Relaxed structures from a DFT study of O on N's site next to a vacancy of Si in Si2N2O (Cmc21)

They can include metastable forms and reference structures, such as a clean host or a free molecule. Learned potentials proposed many of the starting structures, and made any amorphous part.

A periodic cell (N63O33Si63, charge -1), relaxed in DD-r2SCAN (31.1% exact exchange):
159
Lattice="-4.4162 -8.2106 -9.6588 4.4162 8.2106 -9.6588 13.2486 2.7369 0" pbc="T T T"
N 6.375 2.058 -17.664
N 1.897 -0.668 -17.645
N 11.305 2.067 -17.629
O 8.845 1.126 -17.075
O 13.221 3.888 -17.094
Si 1.54 0.839 -16.896
Si 7.273 0.83 -16.89
Si 10.418 0.83 -16.839
Si 11.665 3.552 -16.838
N 2.458 3.446 -15.269
N 2.463 -2.054 -15.224
N 1.92 0.681 -15.241
N 6.834 0.69 -15.237
N 10.793 0.693 -15.17
N 6.322 3.408 -15.237
N 11.294 3.41 -15.159
O 8.802 -1.106 -14.812
O -0.003 -1.096 -14.665
O 8.811 4.337 -14.707
O 4.339 1.64 -14.614
Si 1.563 -0.81 -14.454
Si 7.252 -0.798 -14.481
Si 10.374 -0.85 -14.516
Si 2.755 1.943 -14.46
Si 5.92 1.92 -14.468
Si 7.242 4.64 -14.483
Si 10.371 4.668 -14.476
Si 11.696 1.936 -14.312
N 10.664 -0.822 -12.858
O 10.652 4.895 -12.907
N 15.194 7.589 -12.891
N 2.486 -3.421 -12.816
N 6.371 -3.413 -12.826
N 1.947 -0.67 -12.799
N 6.901 -0.679 -12.816
N 2.222 2.079 -12.822
N 6.329 2.059 -12.814
N 6.853 4.794 -12.821
N 11.391 1.887 -12.637
O 8.8 1.115 -12.417
O -0.004 -4.343 -12.338
O 4.437 -1.614 -12.332
O 4.351 3.78 -12.322
O 8.839 6.594 -12.219
Si -1.569 -4.69 -12.093
Si 1.558 -4.662 -12.078
Si 2.875 -1.914 -12.066
Si 5.996 -1.92 -12.067
Si 10.326 0.688 -12.109
Si 7.259 0.827 -12.082
Si 2.759 3.555 -12.095
Si 5.933 3.551 -12.065
Si 10.409 6.248 -12.055
Si 7.265 6.283 -12.057
Si 1.416 0.771 -11.963
O 13.071 3.474 -11.732
Si 12.095 2.195 -10.969
N 10.861 0.654 -10.546
N -1.921 -4.825 -10.433
N 1.95 -4.829 -10.417
N 6.927 -4.797 -10.41
N 2.589 -2.086 -10.391
N 6.381 -2.063 -10.401
N 2.047 0.64 -10.377
N 6.926 0.685 -10.411
N 2.455 3.42 -10.412
N 6.355 3.431 -10.41
N 10.866 5.99 -10.417
N 6.884 6.148 -10.396
N 11.263 8.817 -10.419
N 15.184 8.896 -10.415
O 0.122 -1.251 -10.201
O -0.009 -6.636 -9.862
O 4.453 -3.937 -9.885
O 8.89 -1.102 -9.896
O 4.455 1.641 -9.912
O 8.845 4.335 -9.896
O 4.406 7.054 -9.883
O 13.255 7.094 -9.854
Si -1.578 -6.3 -9.659
Si 1.558 -6.33 -9.659
Si 2.891 -3.598 -9.661
Si 1.597 -0.866 -9.695
Si 7.326 -0.82 -9.664
Si 10.488 -0.748 -9.735
Si 2.889 1.917 -9.666
Si 6.013 1.924 -9.659
Si 7.284 4.655 -9.652
Si 5.966 7.384 -9.65
Si 6.007 -3.569 -9.647
N 11.276 3.046 -9.614
Si 11.677 7.322 -9.648
Si 14.818 7.403 -9.637
Si 16.097 10.126 -9.64
Si 10.41 4.543 -9.535
N 11.252 2.345 -8.24
N 10.85 -0.603 -8.064
N -1.974 -6.13 -8.002
N 2.501 -3.435 -7.998
N 6.346 -3.423 -7.972
N 1.877 -0.711 -8.003
N 6.914 -0.677 -8.003
N 2.531 2.049 -8
N 6.372 2.069 -7.995
N 6.918 4.81 -7.984
N 15.208 7.548 -7.974
N 11.296 7.552 -7.991
N 10.709 4.898 -7.9
O 8.849 1.156 -7.579
O 0.007 -4.367 -7.497
O 4.409 -1.585 -7.483
Si 10.455 0.96 -7.47
O 4.437 3.887 -7.475
O 13.286 3.99 -7.457
O 8.789 6.716 -7.449
Si 1.567 -4.66 -7.251
Si -1.572 -4.615 -7.277
Si 2.842 -1.923 -7.256
Si 5.979 -1.904 -7.254
Si 1.576 0.823 -7.267
Si 7.306 0.828 -7.262
Si 11.717 3.678 -7.271
Si 2.874 3.553 -7.247
Si 5.999 3.566 -7.241
Si 7.243 6.322 -7.228
Si 10.343 6.376 -7.195
N 10.809 0.764 -5.737
N 2.472 -2.076 -5.59
N 6.357 -2.056 -5.592
N 1.966 0.653 -5.604
N 6.919 0.687 -5.595
N 2.472 3.39 -5.598
N 6.366 3.418 -5.578
N 11.352 3.466 -5.602
N 10.717 6.199 -5.54
O 0.007 -1.12 -5.062
O 8.844 -1.068 -5.105
O 4.434 1.601 -5.105
O 8.837 4.337 -5.059
Si 10.412 -0.73 -4.922
Si 11.689 1.954 -4.875
Si 1.574 -0.83 -4.837
Si 7.275 -0.819 -4.841
Si 2.869 1.894 -4.847
Si 5.993 1.914 -4.841
Si 7.273 4.657 -4.82
Si 10.401 4.669 -4.833
N 1.949 -0.698 -3.172
N 6.903 -0.715 -3.167
N 2.527 2.002 -3.178
N 6.344 2.039 -3.17
N 11.29 2.078 -3.202
O 13.265 3.852 -2.67
O 8.816 1.135 -2.626
Si 1.58 0.801 -2.422
Si 7.253 0.792 -2.412
Si 10.391 0.842 -2.427
Si 11.699 3.557 -2.424
N 1.929 0.663 -0.753

A periodic cell (N63O33Si63, charge +1), relaxed in r2SCAN:
159
Lattice="-4.4423 -8.2515 -9.7119 4.4423 8.2515 -9.7119 13.327 2.7505 0" pbc="T T T"
N 1.943 -0.69 -17.751
N 6.368 2.047 -17.763
N 11.385 2.079 -17.742
O 13.325 3.914 -17.258
O 8.87 1.152 -17.243
Si 1.57 0.827 -17.015
Si 7.295 0.804 -17.016
Si 10.439 0.839 -17.007
Si 11.75 3.609 -17.025
N 2.532 -2.089 -15.338
N 1.933 0.674 -15.338
N 6.912 0.674 -15.34
N 10.819 0.722 -15.313
N 2.49 3.442 -15.32
N 6.359 3.427 -15.333
N 11.394 3.474 -15.33
O 0.035 -1.189 -14.831
O 8.894 -1.12 -14.801
O 8.866 4.314 -14.823
O 4.406 1.589 -14.746
Si 11.815 1.957 -14.698
Si 1.621 -0.848 -14.6
Si 7.308 -0.823 -14.574
Si 10.464 -0.808 -14.567
Si 2.829 1.928 -14.575
Si 5.991 1.918 -14.575
Si 7.29 4.667 -14.577
Si 10.42 4.707 -14.604
O 10.725 4.887 -13.013
N 2.529 -3.46 -12.895
N 6.386 -3.421 -12.876
N 1.977 -0.717 -12.919
N 6.959 -0.668 -12.895
N 10.86 -0.639 -12.884
N 11.533 2.042 -12.89
N 2.338 2.076 -12.912
N 6.392 2.078 -12.91
N 6.913 4.827 -12.903
N 15.242 7.572 -12.883
O 13.173 3.477 -12.629
O 8.906 1.225 -12.454
O 0.022 -4.329 -12.391
O 4.402 3.824 -12.422
O 4.447 -1.587 -12.332
O 8.903 6.627 -12.329
Si 7.318 0.853 -12.159
Si 5.989 3.578 -12.151
Si -1.543 -4.66 -12.126
Si 1.591 -4.701 -12.144
Si 2.881 -1.957 -12.125
Si 6.03 -1.908 -12.13
Si 1.588 0.754 -12.149
Si 10.409 0.8 -12.087
N 12.269 2.682 -12.085
Si 2.823 3.573 -12.137
Si 7.321 6.326 -12.131
Si 10.472 6.264 -12.147
N 1.968 -4.859 -10.473
N -1.924 -4.763 -10.455
N 6.94 -4.812 -10.456
N 2.404 -2.078 -10.471
N 6.422 -2.053 -10.467
N 1.897 0.696 -10.482
N 6.967 0.706 -10.484
N 2.505 3.435 -10.458
N 6.364 3.44 -10.477
N 10.937 5.991 -10.505
N 6.965 6.174 -10.456
N 11.329 8.845 -10.477
N 15.265 8.938 -10.45
N 10.808 0.806 -10.445
O -0.016 -6.643 -9.979
O 4.431 -3.84 -9.992
O 8.92 -1.089 -9.988
O 4.433 1.566 -9.981
O 8.923 4.253 -9.999
O 4.448 7.096 -9.962
O 13.342 7.079 -9.961
O -0.087 -0.966 -9.884
Si 1.564 -6.369 -9.725
Si -1.579 -6.303 -9.712
Si 2.85 -3.583 -9.715
Si 6.01 -3.559 -9.727
Si 1.511 -0.814 -9.691
Si 7.341 -0.804 -9.725
Si 10.484 -0.759 -9.692
Si 2.869 1.925 -9.712
Si 6.005 1.924 -9.725
Si 11.649 2.164 -9.69
Si 10.526 4.474 -9.689
Si 7.353 4.646 -9.728
Si 11.756 7.333 -9.729
Si 6.024 7.42 -9.716
Si 14.902 7.427 -9.701
Si 16.204 10.178 -9.711
N 6.366 -3.42 -8.052
N 6.958 -0.672 -8.055
N 6.979 4.8 -8.051
N 11.393 7.532 -8.055
N -1.95 -6.17 -8.039
N 2.498 -3.44 -8.04
N 1.934 -0.674 -8.034
N 10.828 -0.656 -8.022
N 2.508 2.072 -8.036
N 6.374 2.064 -8.05
N 11.389 2.083 -7.973
N 10.821 4.79 -8.007
N 15.272 7.577 -8.025
O 4.433 -1.576 -7.565
O -0.006 -4.347 -7.545
O 8.885 1.172 -7.525
O 4.453 3.923 -7.531
O 13.332 3.934 -7.514
O 8.896 6.666 -7.546
Si -1.576 -4.66 -7.282
Si 1.562 -4.686 -7.299
Si 2.868 -1.921 -7.292
Si 6.004 -1.899 -7.316
Si 1.572 0.838 -7.27
Si 7.316 0.836 -7.289
Si 10.456 0.849 -7.254
Si 2.884 3.586 -7.281
Si 6.026 3.577 -7.292
Si 7.332 6.317 -7.305
Si 10.458 6.309 -7.286
Si 11.769 3.583 -7.225
N 2.51 -2.064 -5.615
N 6.365 -2.055 -5.644
N 1.938 0.693 -5.597
N 6.938 0.677 -5.616
N 10.814 0.693 -5.58
N 6.393 3.424 -5.615
N 11.425 3.441 -5.555
N 2.511 3.456 -5.601
N 10.831 6.18 -5.605
O 0.009 -1.177 -5.07
O 8.876 -1.17 -5.12
O 4.436 1.601 -5.109
O 8.907 4.323 -5.105
Si 7.306 -0.835 -4.87
Si 6.01 1.914 -4.861
Si 7.338 4.65 -4.862
Si 1.58 -0.827 -4.846
Si 10.439 -0.821 -4.849
Si 2.87 1.935 -4.847
Si 11.767 1.916 -4.823
Si 10.47 4.673 -4.836
N 1.971 -0.669 -3.175
N 6.951 -0.735 -3.189
N 6.372 2.034 -3.184
N 2.496 2.095 -3.172
N 11.378 2.066 -3.156
O 13.329 3.903 -2.678
O 8.862 1.148 -2.646
Si 1.574 0.837 -2.422
Si 7.294 0.782 -2.428
Si 10.437 0.833 -2.41
Si 11.757 3.582 -2.418
N 1.936 0.698 -0.747

A periodic cell (N63O33Si63, net moment 1 μB), relaxed in r2SCAN:
159
Lattice="-4.4423 -8.2515 -9.7119 4.4423 8.2515 -9.7119 13.327 2.7505 0" pbc="T T T"
N 6.402 2.073 -17.76
N 1.897 -0.673 -17.743
N 11.387 2.074 -17.725
O 8.898 1.158 -17.184
O 13.299 3.933 -17.204
Si 1.544 0.844 -16.991
Si 7.32 0.851 -16.98
Si 10.477 0.837 -16.939
Si 11.738 3.574 -16.936
N 2.483 -2.06 -15.309
N 1.915 0.684 -15.324
N 6.879 0.697 -15.319
N 10.841 0.69 -15.258
N 6.352 3.427 -15.317
N 2.481 3.46 -15.35
N 11.37 3.428 -15.243
O 8.846 -1.138 -14.912
O -0.007 -1.129 -14.768
O 8.867 4.341 -14.788
O 4.357 1.627 -14.696
Si 10.427 -0.866 -14.606
Si 7.295 -0.8 -14.558
Si 7.289 4.659 -14.56
Si 10.435 4.691 -14.557
Si 1.563 -0.817 -14.539
Si 2.765 1.943 -14.535
Si 5.947 1.929 -14.547
Si 11.763 1.935 -14.417
O 10.722 4.915 -12.971
N 15.274 7.625 -12.955
N 2.503 -3.436 -12.887
N 6.392 -3.429 -12.886
N 10.701 -0.846 -12.931
N 1.931 -0.678 -12.867
N 6.947 -0.684 -12.883
N 2.215 2.085 -12.888
N 6.352 2.069 -12.883
N 6.898 4.814 -12.887
N 11.459 1.867 -12.729
O 8.842 1.145 -12.493
O -0.01 -4.337 -12.422
O 4.456 -1.595 -12.403
O 4.369 3.805 -12.401
O 8.89 6.645 -12.302
Si -1.576 -4.72 -12.17
Si 10.363 0.676 -12.204
Si 2.769 3.569 -12.157
Si 1.561 -4.678 -12.147
Si 2.886 -1.92 -12.134
Si 6.023 -1.921 -12.126
Si 7.291 0.834 -12.149
Si 5.96 3.571 -12.134
Si 7.308 6.316 -12.126
Si 10.468 6.293 -12.141
Si 1.405 0.769 -12.021
O 13.116 3.46 -11.756
Si 12.171 2.113 -11.079
N 10.932 0.668 -10.626
N -1.92 -4.844 -10.495
N 1.949 -4.844 -10.475
N 6.978 -4.818 -10.463
N 6.418 -2.068 -10.453
N 6.968 0.693 -10.467
N 2.471 3.435 -10.465
N 6.382 3.448 -10.467
N 10.921 6.043 -10.477
N 11.341 8.876 -10.477
N 15.265 8.944 -10.469
N 2.595 -2.095 -10.45
N 2.04 0.642 -10.428
N 6.948 6.18 -10.449
O 0.095 -1.268 -10.196
O 4.48 -3.962 -9.96
O 8.953 -1.092 -9.968
O 4.473 1.629 -9.963
O 8.908 4.309 -9.958
O 4.436 7.065 -9.957
O -0.009 -6.686 -9.931
O 13.333 7.108 -9.92
Si 10.558 -0.757 -9.799
Si 1.563 -6.353 -9.713
Si -1.583 -6.336 -9.716
Si 2.911 -3.616 -9.716
Si 6.041 -3.586 -9.699
Si 1.609 -0.875 -9.737
Si 7.374 -0.82 -9.719
Si 2.899 1.923 -9.717
Si 6.04 1.931 -9.712
Si 7.322 4.671 -9.708
Si 6 7.418 -9.707
Si 11.756 7.384 -9.7
Si 14.905 7.439 -9.69
Si 16.199 10.174 -9.694
N 11.279 2.995 -9.619
Si 10.445 4.644 -9.58
N 11.266 2.411 -8.33
N 10.926 -0.613 -8.117
N -1.974 -6.165 -8.047
N 2.534 -3.452 -8.039
N 6.376 -3.439 -8.015
N 1.889 -0.722 -8.04
N 6.984 -0.679 -8.042
N 2.528 2.058 -8.043
N 6.413 2.08 -8.04
N 6.971 4.829 -8.029
N 11.37 7.602 -8.032
N 15.287 7.582 -8.017
N 10.776 4.953 -7.947
O 8.923 1.203 -7.636
O 0.014 -4.362 -7.548
O 4.445 -1.564 -7.533
Si 10.509 0.908 -7.475
O 4.459 3.911 -7.542
O 13.34 3.957 -7.526
O 8.837 6.767 -7.51
Si -1.564 -4.653 -7.312
Si 1.582 -4.676 -7.29
Si 2.876 -1.933 -7.291
Si 6.022 -1.908 -7.294
Si 1.585 0.817 -7.304
Si 7.357 0.841 -7.304
Si 2.889 3.571 -7.29
Si 6.029 3.585 -7.284
Si 11.763 3.751 -7.265
Si 7.281 6.357 -7.27
Si 10.396 6.445 -7.224
N 10.876 0.763 -5.761
N 2.499 -2.084 -5.616
N 6.394 -2.062 -5.62
N 1.961 0.66 -5.632
N 6.98 0.701 -5.626
N 2.497 3.405 -5.629
N 6.385 3.441 -5.61
N 11.399 3.485 -5.621
N 10.765 6.233 -5.565
O 8.901 -1.086 -5.152
O 4.461 1.58 -5.152
O 0.004 -1.132 -5.115
O 8.877 4.341 -5.101
Si 1.582 -0.839 -4.864
Si 7.324 -0.819 -4.872
Si 10.474 -0.75 -4.937
Si 2.891 1.896 -4.877
Si 6.024 1.923 -4.871
Si 11.763 1.961 -4.889
Si 7.305 4.681 -4.849
Si 10.436 4.702 -4.841
N 1.944 -0.707 -3.187
N 6.957 -0.712 -3.187
N 2.554 2.002 -3.197
N 6.369 2.052 -3.189
N 11.366 2.089 -3.214
O 8.869 1.167 -2.655
O 13.341 3.896 -2.702
Si 1.584 0.806 -2.438
Si 7.299 0.81 -2.43
Si 10.449 0.851 -2.436
Si 11.77 3.582 -2.432
N 1.931 0.669 -0.758

A periodic cell (N63O33Si63, charge -1), relaxed in r2SCAN:
159
Lattice="-4.4423 -8.2515 -9.7119 4.4423 8.2515 -9.7119 13.327 2.7505 0" pbc="T T T"
N 6.404 2.067 -17.758
N 1.9 -0.673 -17.739
N 11.381 2.075 -17.722
O 8.898 1.149 -17.178
O 13.299 3.926 -17.197
Si 1.547 0.845 -16.988
Si 7.317 0.836 -16.982
Si 10.479 0.836 -16.931
Si 11.736 3.572 -16.93
N 2.485 -2.063 -15.305
N 1.922 0.686 -15.321
N 6.883 0.695 -15.318
N 10.85 0.697 -15.251
N 6.353 3.427 -15.317
N 2.48 3.465 -15.349
N 11.37 3.429 -15.238
O 8.853 -1.129 -14.902
O -0.003 -1.12 -14.754
O 8.864 4.34 -14.795
O 4.365 1.63 -14.704
Si 10.433 -0.857 -14.595
Si 7.297 -0.804 -14.559
Si 7.287 4.661 -14.562
Si 10.431 4.69 -14.554
Si 1.571 -0.816 -14.532
Si 5.955 1.928 -14.546
Si 2.773 1.951 -14.539
Si 11.767 1.943 -14.391
O 10.711 4.912 -12.971
N 15.275 7.625 -12.958
N 2.508 -3.44 -12.884
N 6.401 -3.432 -12.893
N 10.718 -0.83 -12.925
N 1.956 -0.674 -12.868
N 6.949 -0.685 -12.883
N 2.243 2.089 -12.891
N 6.358 2.067 -12.881
N 6.902 4.816 -12.888
N 11.461 1.893 -12.706
O 8.852 1.138 -12.497
O -0.005 -4.347 -12.415
O 4.463 -1.605 -12.408
O 4.378 3.816 -12.399
O 8.891 6.645 -12.295
Si -1.577 -4.712 -12.158
Si 10.382 0.691 -12.172
Si 2.778 3.575 -12.159
Si 1.565 -4.683 -12.143
Si 2.894 -1.923 -12.131
Si 6.029 -1.928 -12.132
Si 7.305 0.832 -12.148
Si 5.968 3.57 -12.13
Si 7.31 6.316 -12.122
Si 10.469 6.281 -12.121
Si 1.425 0.777 -12.029
O 13.146 3.504 -11.807
Si 12.171 2.211 -11.035
N 10.912 0.661 -10.598
N 1.953 -4.851 -10.471
N -1.924 -4.847 -10.487
N 6.975 -4.819 -10.464
N 6.41 -2.072 -10.454
N 6.975 0.69 -10.465
N 2.479 3.439 -10.465
N 6.385 3.45 -10.464
N 10.923 6.022 -10.472
N 6.932 6.181 -10.45
N 11.338 8.863 -10.473
N 15.266 8.943 -10.469
N 2.611 -2.094 -10.444
N 2.054 0.645 -10.431
O 0.122 -1.27 -10.264
O 8.941 -1.13 -9.954
O 4.482 1.631 -9.977
O 8.897 4.34 -9.959
O -0.01 -6.688 -9.925
O 4.479 -3.975 -9.948
O 4.431 7.071 -9.947
O 13.334 7.111 -9.917
Si 10.546 -0.754 -9.786
Si 1.565 -6.362 -9.711
Si -1.585 -6.334 -9.71
Si 2.909 -3.617 -9.713
Si 6.039 -3.588 -9.698
Si 1.605 -0.871 -9.748
Si 7.37 -0.826 -9.715
Si 2.91 1.924 -9.718
Si 6.048 1.932 -9.712
N 11.356 3.071 -9.675
Si 7.329 4.676 -9.705
Si 5.999 7.419 -9.702
Si 11.749 7.357 -9.7
Si 14.904 7.438 -9.689
Si 16.194 10.175 -9.692
Si 10.469 4.566 -9.587
N 11.336 2.35 -8.275
N 10.905 -0.61 -8.104
N -1.978 -6.163 -8.042
N 2.523 -3.454 -8.039
N 6.375 -3.442 -8.013
N 1.878 -0.716 -8.044
N 6.96 -0.682 -8.043
N 2.556 2.057 -8.041
N 6.401 2.077 -8.036
N 6.967 4.832 -8.025
N 11.37 7.587 -8.031
N 15.291 7.583 -8.014
N 10.762 4.919 -7.94
O 8.899 1.179 -7.63
O 0.008 -4.371 -7.546
O 4.433 -1.575 -7.533
Si 10.514 0.964 -7.507
O 4.463 3.925 -7.525
O 13.367 4.035 -7.503
O 8.841 6.767 -7.5
Si 1.574 -4.682 -7.289
Si -1.579 -4.637 -7.315
Si 2.859 -1.93 -7.294
Si 6.011 -1.912 -7.292
Si 1.583 0.831 -7.306
Si 7.349 0.834 -7.301
Si 2.894 3.572 -7.286
Si 6.033 3.586 -7.28
Si 11.79 3.701 -7.308
Si 7.288 6.356 -7.267
Si 10.402 6.41 -7.234
N 10.864 0.769 -5.763
N 2.495 -2.084 -5.617
N 6.386 -2.064 -5.619
N 1.97 0.658 -5.631
N 6.968 0.693 -5.622
N 2.495 3.409 -5.626
N 6.396 3.437 -5.605
N 11.429 3.486 -5.628
N 10.772 6.231 -5.567
O 0.007 -1.143 -5.099
O 8.896 -1.093 -5.142
O 4.461 1.591 -5.142
O 8.889 4.341 -5.095
Si 1.581 -0.836 -4.863
Si 7.32 -0.824 -4.867
Si 10.471 -0.736 -4.947
Si 2.888 1.901 -4.872
Si 6.026 1.922 -4.866
Si 11.76 1.962 -4.9
Si 10.46 4.691 -4.858
Si 7.318 4.678 -4.846
N 1.951 -0.704 -3.186
N 6.952 -0.72 -3.182
N 2.55 2.01 -3.192
N 6.373 2.047 -3.184
N 11.366 2.087 -3.216
O 13.344 3.891 -2.693
O 8.867 1.16 -2.649
Si 1.588 0.807 -2.434
Si 7.298 0.798 -2.424
Si 10.451 0.849 -2.439
Si 11.77 3.578 -2.435
N 1.932 0.668 -0.753
